Relaxed structures from a DFT study of an adlayer of cod on Ru(0001)

They can include metastable forms and reference structures, such as a clean host or a free molecule. Learned potentials proposed many of the starting structures, and made any amorphous part.

A slab (C24H36Ru64), relaxed in rev-vdW-DF2 with the first 32 atoms held:
124
Lattice="10.8425 0 0 -5.4212 9.3898 0 0 0 27.5" pbc="T T F"
Ru 0 1.565 6
Ru 2.711 1.565 6
Ru 5.421 1.565 6
Ru 8.132 1.565 6
Ru -1.355 3.912 6
Ru 1.355 3.912 6
Ru 4.066 3.912 6
Ru 6.777 3.912 6
Ru -2.711 6.26 6
Ru 0 6.26 6
Ru 2.711 6.26 6
Ru 5.421 6.26 6
Ru -4.066 8.607 6
Ru -1.355 8.607 6
Ru 1.355 8.607 6
Ru 4.066 8.607 6
Ru 1.355 0.783 8.138
Ru 4.066 0.783 8.138
Ru 6.777 0.783 8.138
Ru 9.487 0.783 8.138
Ru 0 3.13 8.138
Ru 2.711 3.13 8.138
Ru 5.421 3.13 8.138
Ru 8.132 3.13 8.138
Ru -1.355 5.477 8.138
Ru 1.355 5.477 8.138
Ru 4.066 5.477 8.138
Ru 6.777 5.477 8.138
Ru -2.711 7.825 8.138
Ru 0 7.825 8.138
Ru 2.711 7.825 8.138
Ru 5.421 7.825 8.138
Ru -1.341 3.908 10.229
Ru -1.351 8.611 10.247
Ru 0.003 1.574 10.286
Ru 2.726 1.556 10.285
Ru 5.402 1.571 10.263
Ru 8.136 1.572 10.276
Ru 1.352 3.912 10.284
Ru 4.076 3.893 10.265
Ru 6.792 3.892 10.272
Ru -2.705 6.249 10.266
Ru 0.006 6.27 10.279
Ru 2.707 6.281 10.258
Ru 5.422 6.269 10.258
Ru -4.061 8.607 10.261
Ru 1.372 8.592 10.265
Ru 4.043 8.6 10.262
Ru 1.353 0.773 12.339
Ru 6.752 0.774 12.318
Ru 9.5 0.77 12.344
Ru -0.007 3.139 12.315
Ru 2.684 3.141 12.307
Ru 5.42 3.126 12.304
Ru -1.354 5.476 12.339
Ru 4.105 5.493 12.317
Ru 6.768 5.505 12.282
Ru -2.711 7.811 12.295
Ru -0.041 7.81 12.308
Ru 5.455 7.817 12.297
Ru 1.327 5.51 12.359
Ru 3.982 0.83 12.513
Ru 8.137 3.159 12.483
Ru 2.719 7.827 12.839
H 6.918 0.878 14.191
H 9.231 0.885 14.22
H 1.695 5.344 14.223
H 3.974 5.337 14.156
C 2.836 0.283 14.336
C 3.551 6.42 14.319
C 1.938 9.207 14.349
H 1.76 0.653 14.363
C -1.778 4.03 14.377
H -1.912 5.146 14.418
C 2.106 6.41 14.408
C 3.385 9.215 14.4
C 3.736 1.403 14.589
C 7.804 3.331 14.574
H 2.152 2.874 14.743
H 6.513 5.055 14.707
H 5.681 3.497 14.883
H -1.659 7.746 14.878
H 3.772 3.534 15.046
H 5.486 6.981 14.981
H 0.039 8.626 15.045
H 4.682 1.14 15.084
H 7.942 2.353 15.062
H -0.288 2.582 15.093
H 0.242 4.267 15.134
H -3.399 7.804 15.072
C 3.136 2.651 15.209
C 6.607 4.04 15.153
C -2.483 8.407 15.199
C -0.628 3.613 15.295
C 4.45 7.089 15.347
C 1.075 8.525 15.392
C 1.378 7.035 15.591
C 4.148 8.581 15.556
H 5.095 9.126 15.695
H 0.429 6.498 15.752
H 4.398 6.539 16.31
H 1.141 9.073 16.355
H 1.984 6.874 16.503
H 3.565 8.733 16.484
C 2.956 2.493 16.748
C 6.693 4.164 16.697
C -2.294 8.765 16.697
C -1.077 3.692 16.788
H -1.35 9.321 16.811
H 9.114 2.826 16.998
H 6.907 3.16 17.109
H 5.707 4.463 17.091
C -1.784 4.965 17.149
C 7.732 5.161 17.124
C 1.98 0.184 17.212
C 1.894 1.523 17.195
H 3.939 2.203 17.164
H 2.726 3.489 17.165
H -2.19 7.833 17.274
H -0.183 3.585 17.423
H -1.144 5.809 17.434
H -3.49 6.155 17.385
H 0.959 1.963 17.55
H -4.309 9.01 17.573

A slab (C24H36Ru64), relaxed in rev-vdW-DF2 with the first 32 atoms held:
124
Lattice="10.8425 0 0 -5.4212 9.3898 0 0 0 27.5" pbc="T T F"
Ru 0 1.565 6
Ru 2.711 1.565 6
Ru 5.421 1.565 6
Ru 8.132 1.565 6
Ru -1.355 3.912 6
Ru 1.355 3.912 6
Ru 4.066 3.912 6
Ru 6.777 3.912 6
Ru -2.711 6.26 6
Ru 0 6.26 6
Ru 2.711 6.26 6
Ru 5.421 6.26 6
Ru -4.066 8.607 6
Ru -1.355 8.607 6
Ru 1.355 8.607 6
Ru 4.066 8.607 6
Ru 1.355 0.783 8.138
Ru 4.066 0.783 8.138
Ru 6.777 0.783 8.138
Ru 9.487 0.783 8.138
Ru 0 3.13 8.138
Ru 2.711 3.13 8.138
Ru 5.421 3.13 8.138
Ru 8.132 3.13 8.138
Ru -1.355 5.477 8.138
Ru 1.355 5.477 8.138
Ru 4.066 5.477 8.138
Ru 6.777 5.477 8.138
Ru -2.711 7.825 8.138
Ru 0 7.825 8.138
Ru 2.711 7.825 8.138
Ru 5.421 7.825 8.138
Ru 2.723 6.251 10.248
Ru -1.35 8.617 10.234
Ru -0.017 1.544 10.266
Ru 8.156 1.546 10.261
Ru 2.724 1.555 10.284
Ru 5.423 1.554 10.283
Ru -1.338 3.901 10.259
Ru 1.364 3.904 10.262
Ru 4.069 3.919 10.276
Ru 6.777 3.924 10.265
Ru 5.42 6.232 10.259
Ru -2.712 6.271 10.271
Ru 0 6.263 10.272
Ru -4.048 8.594 10.277
Ru 1.377 8.599 10.277
Ru 4.065 8.617 10.253
Ru 1.339 0.799 12.332
Ru 4.068 0.768 12.319
Ru 2.709 3.125 12.343
Ru 5.425 3.105 12.304
Ru 0.015 3.166 12.304
Ru 8.175 3.165 12.32
Ru -1.335 5.457 12.292
Ru 1.349 5.482 12.296
Ru 6.775 5.486 12.304
Ru 0.007 7.837 12.332
Ru 2.686 7.784 12.31
Ru 5.406 7.798 12.313
Ru 6.791 0.733 12.354
Ru 4.055 5.391 12.501
Ru -2.671 7.809 12.483
Ru 9.487 0.799 12.833
H 1.249 0.465 14.242
H 6.781 1.135 14.2
H 7.949 3.11 14.154
H 5.537 7.855 14.183
C 8.658 2.191 14.321
H 2.995 3.41 14.315
C 3.076 4.554 14.324
C -1.507 8.405 14.348
C 4.825 8.764 14.327
C 0.131 0.621 14.428
C 7.913 0.951 14.385
H -0.494 7.911 14.414
H 5.486 3.007 14.485
C 4.459 4.949 14.565
C -2.564 7.429 14.581
H 0.981 4.789 14.845
H -1.23 5.746 14.758
H 3.257 7.454 14.827
H 3.136 0.996 14.927
H -0.725 3.555 15.031
H -2.939 5.338 14.978
H 4.877 0.802 15.124
C 5.417 3.925 15.13
H 4.56 5.903 15.093
H -3.46 7.851 15.064
C 3.915 0.275 15.231
H 6.432 4.342 15.183
C 1.972 5.077 15.242
C -2.184 6.106 15.206
H 1.969 6.176 15.291
C 3.741 8.329 15.294
C -1.173 2.609 15.377
C -0.059 1.575 15.6
C 2.659 9.378 15.552
H 1.702 8.861 15.734
H 0.889 2.102 15.779
H 4.184 7.969 16.245
H 9.148 2.836 16.33
H 4.135 2.739 16.402
H 8.299 0.57 16.466
H -0.255 0.978 16.51
C 4.972 3.439 16.54
H 2.217 3.399 16.594
C 2.122 4.495 16.678
C -2.033 6.205 16.748
C -1.735 9.303 16.727
H -2.753 8.892 16.835
H 5.799 2.87 17.001
H -2.966 6.649 17.144
H 1.184 4.681 17.227
H -1.976 5.184 17.16
C -0.837 6.992 17.215
C -0.717 8.328 17.231
H 3.723 0.84 17.323
C 4.537 4.574 17.419
C 3.282 5.05 17.457
H 0.019 6.405 17.564
H 0.226 8.756 17.591
H 5.312 5.08 18.005
H 3.075 5.927 18.08

A slab (C24H36Ru64), relaxed in rev-vdW-DF2 with the first 32 atoms held:
124
Lattice="10.8425 0 0 -5.4212 9.3898 0 0 0 27.5" pbc="T T F"
Ru 0 1.565 6
Ru 2.711 1.565 6
Ru 5.421 1.565 6
Ru 8.132 1.565 6
Ru -1.355 3.912 6
Ru 1.355 3.912 6
Ru 4.066 3.912 6
Ru 6.777 3.912 6
Ru -2.711 6.26 6
Ru 0 6.26 6
Ru 2.711 6.26 6
Ru 5.421 6.26 6
Ru -4.066 8.607 6
Ru -1.355 8.607 6
Ru 1.355 8.607 6
Ru 4.066 8.607 6
Ru 1.355 0.783 8.138
Ru 4.066 0.783 8.138
Ru 6.777 0.783 8.138
Ru 9.487 0.783 8.138
Ru 0 3.13 8.138
Ru 2.711 3.13 8.138
Ru 5.421 3.13 8.138
Ru 8.132 3.13 8.138
Ru -1.355 5.477 8.138
Ru 1.355 5.477 8.138
Ru 4.066 5.477 8.138
Ru 6.777 5.477 8.138
Ru -2.711 7.825 8.138
Ru 0 7.825 8.138
Ru 2.711 7.825 8.138
Ru 5.421 7.825 8.138
Ru -1.368 8.604 10.244
Ru 0.005 1.557 10.277
Ru 2.724 1.55 10.276
Ru 5.427 1.561 10.282
Ru 8.147 1.567 10.277
Ru -1.356 3.91 10.255
Ru 1.37 3.911 10.28
Ru 4.08 3.883 10.27
Ru 6.783 3.909 10.252
Ru -2.706 6.254 10.259
Ru 0.015 6.254 10.253
Ru 2.72 6.281 10.253
Ru 5.426 6.26 10.27
Ru -4.046 8.612 10.267
Ru 1.382 8.596 10.265
Ru 4.046 8.594 10.285
Ru 6.807 0.783 12.327
Ru 9.501 0.808 12.317
Ru 2.701 3.146 12.31
Ru 5.433 3.135 12.306
Ru 0.018 3.155 12.301
Ru 1.328 5.444 12.305
Ru -1.347 5.49 12.288
Ru 4.047 5.45 12.338
Ru 6.794 5.481 12.301
Ru -2.7 7.812 12.307
Ru -0.001 7.773 12.321
Ru 5.427 7.838 12.338
Ru 1.362 0.796 12.352
Ru 4.017 0.814 12.482
Ru 8.171 3.158 12.488
Ru 2.732 7.837 12.87
H 4.246 5.551 14.208
H 5.413 7.505 14.207
H -0.083 8.051 14.155
C 2.814 0.284 14.347
H 6.689 0.558 14.306
C 1.046 7.793 14.32
H 1.831 0.839 14.417
C 3.534 6.456 14.381
C 4.287 7.701 14.393
C 7.473 3.486 14.544
H 6.56 5.466 14.53
C 1.841 8.985 14.509
C 3.932 1.195 14.579
C 8.723 2.789 14.599
H -0.273 3.975 14.646
H 8.618 1.712 14.707
H 6.58 2.858 14.698
H 2.74 2.983 14.772
H 0.48 5.832 14.89
H -1.92 7.661 14.921
H 4.479 3.252 15.002
H -2.6 5.434 15.047
H 4.799 0.707 15.054
C 7.303 4.869 15.123
H -3.654 7.923 15.086
H 10.155 0.243 15.173
C 3.662 2.539 15.216
C -2.676 8.412 15.215
C -0.86 3.292 15.294
C 1.127 6.629 15.293
H -0.203 2.42 15.461
H 2.487 4.971 15.519
C 2.55 6.069 15.486
C 4.166 8.741 15.492
C 2.706 9.108 15.768
H 8.055 0.73 16.196
H 0.688 6.923 16.27
H 4.657 8.373 16.416
H 5.677 4.631 16.533
H -1.292 5.085 16.476
H 2.969 6.385 16.459
H 2.283 8.441 16.537
C 6.763 4.826 16.576
C -1.079 4.021 16.656
C -2.463 8.747 16.72
C 3.497 2.424 16.757
H -1.419 9.073 16.863
H 6.86 5.834 17.024
H 4.386 1.893 17.145
C 2.007 0.411 17.203
C 2.234 1.734 17.195
H 3.525 3.437 17.192
H -0.121 3.996 17.203
H -2.592 7.818 17.303
H 1.022 0.063 17.531
H 1.42 2.389 17.524
C 8.68 3.427 17.508
C 7.388 3.786 17.475
H 8.975 2.626 18.195
H 6.7 3.273 18.155

A slab (C24H36Ru64), relaxed in rev-vdW-DF2 with the first 32 atoms held:
124
Lattice="10.8425 0 0 -5.4212 9.3898 0 0 0 27.5" pbc="T T F"
Ru 0 1.565 6
Ru 2.711 1.565 6
Ru 5.421 1.565 6
Ru 8.132 1.565 6
Ru -1.355 3.912 6
Ru 1.355 3.912 6
Ru 4.066 3.912 6
Ru 6.777 3.912 6
Ru -2.711 6.26 6
Ru 0 6.26 6
Ru 2.711 6.26 6
Ru 5.421 6.26 6
Ru -4.066 8.607 6
Ru -1.355 8.607 6
Ru 1.355 8.607 6
Ru 4.066 8.607 6
Ru 1.355 0.783 8.138
Ru 4.066 0.783 8.138
Ru 6.777 0.783 8.138
Ru 9.487 0.783 8.138
Ru 0 3.13 8.138
Ru 2.711 3.13 8.138
Ru 5.421 3.13 8.138
Ru 8.132 3.13 8.138
Ru -1.355 5.477 8.138
Ru 1.355 5.477 8.138
Ru 4.066 5.477 8.138
Ru 6.777 5.477 8.138
Ru -2.711 7.825 8.138
Ru 0 7.825 8.138
Ru 2.711 7.825 8.138
Ru 5.421 7.825 8.138
Ru -1.346 8.604 10.236
Ru -0.017 1.547 10.265
Ru 2.728 1.556 10.263
Ru 5.419 1.565 10.266
Ru 8.152 1.551 10.258
Ru -1.347 3.902 10.26
Ru 1.364 3.9 10.264
Ru 4.079 3.896 10.263
Ru 6.77 3.907 10.279
Ru 5.434 6.246 10.262
Ru -2.706 6.277 10.26
Ru 0 6.266 10.265
Ru 2.724 6.263 10.274
Ru -4.049 8.598 10.28
Ru 1.374 8.593 10.278
Ru 4.065 8.628 10.259
Ru 6.777 0.746 12.337
Ru 1.355 0.811 12.329
Ru 4.07 0.779 12.31
Ru 0 3.172 12.307
Ru 8.164 3.159 12.332
Ru -1.341 5.447 12.284
Ru 1.338 5.496 12.298
Ru 4.089 5.46 12.329
Ru 6.797 5.484 12.301
Ru -0.002 7.817 12.341
Ru 2.67 7.799 12.319
Ru 5.409 7.814 12.314
Ru 2.702 3.155 12.36
Ru 5.345 3.176 12.4
Ru -2.68 7.804 12.479
Ru 9.489 0.8 12.829
H 1.261 0.549 14.248
H 6.767 1.078 14.175
H 7.884 3.047 14.168
H 5.582 7.891 14.162
C 8.618 2.151 14.335
C 4.415 3.949 14.334
C 4.85 8.787 14.313
C 0.133 0.661 14.426
C 7.902 0.89 14.358
H 4.437 5.088 14.38
C -1.458 8.114 14.383
C 2.99 3.507 14.464
H -0.603 7.398 14.472
C -2.741 7.467 14.581
H 2.093 5.477 14.652
H 3.58 0.822 14.869
H 2.912 2.518 14.946
H 0.969 4.136 14.86
H -2.017 5.451 14.853
H 7.062 5.629 14.976
H 3.431 7.352 14.963
H -3.484 8.145 15.027
H 5.251 0.3 15.108
H -0.855 3.555 15.142
C 1.991 4.465 15.109
H 5.593 2.368 15.231
C -2.82 6.113 15.236
C -1.215 9.369 15.213
H 6.37 3.946 15.281
C 3.816 8.322 15.321
C -1.256 2.569 15.427
C 5.402 3.439 15.397
C 2.639 9.293 15.509
C -0.099 1.578 15.625
H 1.712 8.706 15.606
H 0.826 2.131 15.839
H 4.312 8.112 16.289
H 9.034 2.721 16.377
H 8.168 0.474 16.45
H -0.284 0.942 16.51
C 2.077 4.611 16.653
C -1.523 9.114 16.718
C -2.718 6.23 16.781
H -2.615 9.025 16.845
C 4.918 3.586 16.866
H 4.075 2.893 17.019
H 1.142 5.082 16.995
H 2.098 3.597 17.094
C 3.244 5.421 17.136
H -3.485 6.954 17.115
C 4.503 4.974 17.235
H -2.984 5.259 17.23
C -0.837 7.884 17.241
H 4.219 0.609 17.293
C -1.353 6.644 17.259
H 3.035 6.464 17.396
H 5.738 3.241 17.521
H 5.287 5.664 17.565
H -0.719 5.836 17.637
H 0.191 8.015 17.596

A slab (C32H48Ru64), relaxed in rev-vdW-DF2 with the first 32 atoms held:
144
Lattice="10.8425 0 0 -5.4212 9.3898 0 0 0 27.5" pbc="T T F"
Ru 0 1.565 6
Ru 2.711 1.565 6
Ru 5.421 1.565 6
Ru 8.132 1.565 6
Ru -1.355 3.912 6
Ru 1.355 3.912 6
Ru 4.066 3.912 6
Ru 6.777 3.912 6
Ru -2.711 6.26 6
Ru 0 6.26 6
Ru 2.711 6.26 6
Ru 5.421 6.26 6
Ru -4.066 8.607 6
Ru -1.355 8.607 6
Ru 1.355 8.607 6
Ru 4.066 8.607 6
Ru 1.355 0.783 8.138
Ru 4.066 0.783 8.138
Ru 6.777 0.783 8.138
Ru 9.487 0.783 8.138
Ru 0 3.13 8.138
Ru 2.711 3.13 8.138
Ru 5.421 3.13 8.138
Ru 8.132 3.13 8.138
Ru -1.355 5.477 8.138
Ru 1.355 5.477 8.138
Ru 4.066 5.477 8.138
Ru 6.777 5.477 8.138
Ru -2.711 7.825 8.138
Ru 0 7.825 8.138
Ru 2.711 7.825 8.138
Ru 5.421 7.825 8.138
Ru 4.082 3.916 10.248
Ru -4.064 8.603 10.237
Ru 1.345 8.604 10.248
Ru -0.016 1.566 10.277
Ru 2.736 1.554 10.284
Ru 5.42 1.551 10.27
Ru 8.144 1.557 10.26
Ru -1.338 3.906 10.265
Ru 1.358 3.913 10.254
Ru 6.778 3.914 10.278
Ru -2.711 6.245 10.281
Ru 0.018 6.247 10.287
Ru 2.701 6.24 10.284
Ru 5.439 6.252 10.258
Ru -1.335 8.609 10.26
Ru 4.078 8.626 10.287
Ru 1.372 0.802 12.305
Ru 6.752 0.785 12.31
Ru -0.016 3.135 12.328
Ru 5.423 3.12 12.302
Ru 8.15 3.106 12.311
Ru 2.714 3.182 12.287
Ru -1.352 5.474 12.314
Ru 4.1 5.473 12.3
Ru -2.683 7.823 12.295
Ru -0.012 7.84 12.314
Ru 2.708 7.827 12.301
Ru 5.435 7.795 12.291
Ru 9.478 0.711 12.543
Ru 4.029 0.808 12.545
Ru 6.808 5.431 12.523
Ru 1.35 5.493 12.577
H 1.702 1.109 14.156
H 2.922 8.005 14.194
C 2.724 0.589 14.288
C 3.171 9.116 14.288
H -2.57 7.806 14.396
H 5.163 8.358 14.416
H 3.298 2.638 14.464
C 4.581 9.303 14.507
C 3.701 1.615 14.555
C 1.52 4.601 14.605
C 7.545 5.221 14.598
C 6.25 5.827 14.601
H 6.6 0.333 14.674
H 0.198 2.892 14.705
H 2.513 4.152 14.722
C 1.503 6.017 14.712
H 6.94 3.199 14.768
H 4.138 5.426 14.785
H -2.445 5.888 14.783
H 6.238 6.905 14.761
H 8.672 3.419 14.867
H -0.59 6.432 14.856
H 2.47 6.474 14.942
C -2.875 8.677 15.041
C 7.577 0.382 15.193
C 7.713 3.855 15.198
H 5.165 4.066 15.198
H 0.444 7.784 15.22
H -3.947 8.545 15.22
H 7.806 1.445 15.303
C 0.437 3.809 15.281
H -0.491 4.392 15.298
C 5.088 5.156 15.289
H 5.565 2.195 15.387
C 0.34 6.701 15.381
H 0.631 1.086 15.556
C -0.399 0.744 15.684
C 4.714 1.561 15.666
H 9.824 1.649 15.725
H 5.126 0.559 15.758
H -1.084 8.438 16.197
C -2.157 8.416 16.374
H 1.494 2.497 16.649
H -2.404 7.377 16.637
H 2.489 8.115 16.569
C 2.023 9.116 16.61
C 0.848 3.387 16.72
C 7.63 3.796 16.767
C 4.968 5.596 16.769
H 4.392 6.533 16.796
H 0.962 8.946 16.829
H 3.687 3.018 16.871
C 0.16 6.365 16.907
H 4.676 8.344 16.87
C 4.192 2.048 17.022
H 6.845 3.068 17.028
H -0.716 5.701 16.995
C 10.349 0.01 17.058
H 8.561 3.358 17.151
H -0.054 3.04 17.26
H 4.331 4.875 17.308
H 0.494 0.02 17.531
C 7.367 5.074 17.52
C 6.246 5.81 17.534
H -0.105 7.277 17.459
C -2.515 9.283 17.547
C 1.572 4.407 17.556
C 1.309 5.716 17.614
H 5.058 2.292 17.671
C 8.02 0.501 17.761
C 3.292 1.149 17.808
C 9.334 0.611 17.983
H 2.38 4.02 18.186
H -2.663 5.411 18.174
H 6.24 6.681 18.201
H 1.932 6.349 18.256
H -3.148 8.802 18.3
H 7.315 0.986 18.444
H 2.931 1.591 18.746
H 9.693 1.185 18.843

A slab (C32H48Ru64), relaxed in rev-vdW-DF2 with the first 32 atoms held:
144
Lattice="10.8425 0 0 -5.4212 9.3898 0 0 0 27.5" pbc="T T F"
Ru 0 1.565 6
Ru 2.711 1.565 6
Ru 5.421 1.565 6
Ru 8.132 1.565 6
Ru -1.355 3.912 6
Ru 1.355 3.912 6
Ru 4.066 3.912 6
Ru 6.777 3.912 6
Ru -2.711 6.26 6
Ru 0 6.26 6
Ru 2.711 6.26 6
Ru 5.421 6.26 6
Ru -4.066 8.607 6
Ru -1.355 8.607 6
Ru 1.355 8.607 6
Ru 4.066 8.607 6
Ru 1.355 0.783 8.138
Ru 4.066 0.783 8.138
Ru 6.777 0.783 8.138
Ru 9.487 0.783 8.138
Ru 0 3.13 8.138
Ru 2.711 3.13 8.138
Ru 5.421 3.13 8.138
Ru 8.132 3.13 8.138
Ru -1.355 5.477 8.138
Ru 1.355 5.477 8.138
Ru 4.066 5.477 8.138
Ru 6.777 5.477 8.138
Ru -2.711 7.825 8.138
Ru 0 7.825 8.138
Ru 2.711 7.825 8.138
Ru 5.421 7.825 8.138
Ru -4.042 8.612 10.245
Ru -1.353 8.611 10.25
Ru 1.355 8.61 10.246
Ru -0.004 1.557 10.268
Ru 2.725 1.56 10.288
Ru 5.407 1.559 10.271
Ru 8.153 1.561 10.257
Ru -1.343 3.908 10.266
Ru 1.355 3.907 10.252
Ru 4.078 3.921 10.261
Ru 6.783 3.913 10.264
Ru -2.712 6.247 10.283
Ru 0.017 6.245 10.306
Ru 2.696 6.241 10.282
Ru 5.439 6.24 10.259
Ru 4.071 8.622 10.275
Ru 1.378 0.777 12.304
Ru 6.807 0.817 12.272
Ru -0.013 3.114 12.325
Ru 5.413 3.149 12.305
Ru 8.15 3.108 12.306
Ru 2.711 3.151 12.334
Ru -1.349 5.474 12.331
Ru 4.099 5.471 12.299
Ru -2.691 7.85 12.3
Ru -0.014 7.848 12.314
Ru 2.7 7.818 12.305
Ru 5.449 7.823 12.287
Ru 9.494 0.68 12.53
Ru 4.082 0.806 12.516
Ru 1.361 5.457 12.529
Ru 6.828 5.458 12.54
H 5.241 7.945 14.158
H 2.953 7.951 14.224
H 0.114 8.495 14.242
H 2.584 3.625 14.34
C 4.825 9.013 14.261
C -0.813 9.139 14.34
H 5.983 1.425 14.377
C 1.649 4.261 14.369
C 3.379 9.004 14.354
C 4.915 1.153 14.492
C 7.742 5.019 14.516
H 0.086 2.767 14.641
H 8.183 2.894 14.611
H -2.07 5.434 14.58
C 1.917 5.646 14.634
H 2.972 5.912 14.734
C 6.686 5.972 14.67
H -3.851 7.011 14.817
H -2.068 7.491 14.792
H 1.173 0.658 14.894
H 4.96 4.734 14.986
H 6.563 3.351 15.133
H -0.023 6.415 15.118
C 0.561 3.61 15.188
C 7.614 3.669 15.178
C -1.827 8.469 15.24
C 0.197 0.347 15.316
H 7.032 0.31 15.331
H -0.248 4.335 15.344
H 4.701 6.437 15.266
H -2.755 9.047 15.251
H 4.341 3.023 15.386
C 5.428 5.627 15.426
C 8.103 0.246 15.545
H -0.336 1.273 15.546
C 0.996 6.442 15.531
H 1.309 7.491 15.478
H 3.192 1.722 15.623
C 4.266 1.948 15.601
H 8.451 1.276 15.675
H 1.493 2.067 16.41
H 5.432 7.919 16.488
C 1.091 3.076 16.555
C -5.038 8.941 16.642
H -1.664 3.317 16.651
C 8.125 3.628 16.652
H 3.247 7.856 16.683
C -1.316 8.211 16.693
H -0.223 8.336 16.667
H 5.788 1.026 16.865
H -1.513 7.162 16.94
H -3.971 8.851 16.873
C 2.862 8.869 16.901
C 4.89 1.652 17.009
C 5.591 5.417 16.974
C 0.93 6.01 17.037
H 7.589 2.814 17.174
H 0.224 2.938 17.229
H 5.304 4.381 17.199
H 0.005 5.431 17.185
C 2.146 3.878 17.27
H 1.87 8.727 17.355
H 5.25 2.584 17.463
C -2.827 4.896 17.457
C 2.078 5.189 17.51
H 4.852 6.046 17.489
H 3.003 3.321 17.65
C 6.939 5.682 17.579
H 0.831 6.903 17.668
C 10.508 0.169 17.805
C -1.84 9.078 17.799
C 9.173 0.152 17.909
C 3.96 0.961 17.965
H -1.928 5.184 18.012
H 2.879 5.681 18.068
H 7.028 6.576 18.205
H -2.518 8.625 18.529
H 0.262 0.682 18.567
H 8.69 0.65 18.755
H 3.577 1.529 18.818

A slab (C32H48Ru64), relaxed in rev-vdW-DF2 with the first 32 atoms held:
144
Lattice="10.8425 0 0 -5.4212 9.3898 0 0 0 27.5" pbc="T T F"
Ru 0 1.565 6
Ru 2.711 1.565 6
Ru 5.421 1.565 6
Ru 8.132 1.565 6
Ru -1.355 3.912 6
Ru 1.355 3.912 6
Ru 4.066 3.912 6
Ru 6.777 3.912 6
Ru -2.711 6.26 6
Ru 0 6.26 6
Ru 2.711 6.26 6
Ru 5.421 6.26 6
Ru -4.066 8.607 6
Ru -1.355 8.607 6
Ru 1.355 8.607 6
Ru 4.066 8.607 6
Ru 1.355 0.783 8.138
Ru 4.066 0.783 8.138
Ru 6.777 0.783 8.138
Ru 9.487 0.783 8.138
Ru 0 3.13 8.138
Ru 2.711 3.13 8.138
Ru 5.421 3.13 8.138
Ru 8.132 3.13 8.138
Ru -1.355 5.477 8.138
Ru 1.355 5.477 8.138
Ru 4.066 5.477 8.138
Ru 6.777 5.477 8.138
Ru -2.711 7.825 8.138
Ru 0 7.825 8.138
Ru 2.711 7.825 8.138
Ru 5.421 7.825 8.138
Ru -4.045 8.608 10.242
Ru -1.342 8.607 10.249
Ru -0.003 1.56 10.262
Ru 2.729 1.555 10.277
Ru 5.414 1.556 10.275
Ru 8.15 1.559 10.258
Ru -1.337 3.909 10.266
Ru 1.357 3.913 10.258
Ru 4.084 3.913 10.258
Ru 6.781 3.914 10.269
Ru -2.714 6.24 10.282
Ru 0.015 6.246 10.285
Ru 2.703 6.241 10.289
Ru 5.434 6.243 10.272
Ru 1.362 8.602 10.254
Ru 4.078 8.624 10.284
Ru 1.374 0.786 12.288
Ru 6.805 0.8 12.283
Ru -0.011 3.126 12.319
Ru 2.726 3.128 12.291
Ru 5.414 3.143 12.308
Ru 8.157 3.107 12.314
Ru -1.349 5.47 12.323
Ru 4.096 5.454 12.314
Ru -2.689 7.843 12.291
Ru -0.014 7.825 12.31
Ru 2.739 7.837 12.325
Ru 5.469 7.812 12.287
Ru 9.509 0.704 12.527
Ru 4.093 0.795 12.515
Ru 1.382 5.489 12.531
Ru 6.797 5.453 12.565
H 3.297 7.844 14.197
H 5.484 8.375 14.306
C 3.41 8.975 14.345
H 6.002 1.265 14.412
H -0.137 8.345 14.362
C -0.946 9.124 14.399
C 4.823 9.284 14.384
C 4.915 1.091 14.521
H 8.264 2.999 14.503
C 2.126 4.834 14.5
C 7.677 5.091 14.539
H 2.216 2.697 14.582
H 0.59 3.35 14.584
H 3.214 4.951 14.588
H -2.17 5.565 14.577
H -2.579 7.795 14.586
C 1.335 6.001 14.701
C 6.563 5.96 14.732
H 6.784 7.022 14.832
H 1.872 6.937 14.858
H 2.468 0.06 15.015
H 0.935 1.211 15.011
C 1.605 3.516 15.006
H 6.636 3.308 15.126
C 7.66 3.71 15.133
C -2.185 8.675 15.137
H 1.453 9.136 15.162
H 4.315 3.003 15.284
H 4.524 6.177 15.33
H -0.64 6.62 15.253
C 7.891 0.033 15.444
C -0.032 0.865 15.397
H -0.673 1.758 15.436
H -0.353 4.908 15.397
H 7.899 1.126 15.524
H 5.125 4.529 15.465
C 4.331 1.953 15.606
C 5.407 5.577 15.614
C 0.112 5.886 15.563
H 3.287 1.671 15.773
H -1.491 3.867 16.446
C 8.278 3.622 16.53
C 1.507 3.357 16.564
C -2.118 8.229 16.612
H -1.775 7.185 16.652
H 3.411 7.91 16.706
H 5.537 8.573 16.734
C 0.173 0.279 16.826
H 6.166 1.85 16.768
H 8.293 2.564 16.844
H 0.439 3.364 16.839
C 2.752 8.786 16.844
C 5.074 1.841 16.94
H 1.879 2.365 16.85
H -3.162 8.134 16.954
C 5.635 5.853 17.108
C 0.403 6.111 17.076
H 1.188 0.51 17.175
H 5.753 6.943 17.241
H 1.8 8.404 17.231
H 0.342 7.189 17.279
C 2.215 4.388 17.383
H 4.895 2.764 17.523
C 1.712 5.604 17.616
H 4.685 5.638 17.629
C 7.754 4.396 17.701
H -0.432 5.666 17.655
C -1.371 8.943 17.705
C 4.753 0.69 17.845
H 3.176 4.111 17.826
C 8.753 0.332 17.863
C 10.028 0.736 17.855
C 6.734 5.237 17.923
H 2.275 6.29 18.257
H 8.073 0.72 18.63
H -0.468 1.449 18.612
H 8.361 4.188 18.593
H -1.417 8.341 18.623
H 5.183 0.831 18.846
H 6.672 5.591 18.961
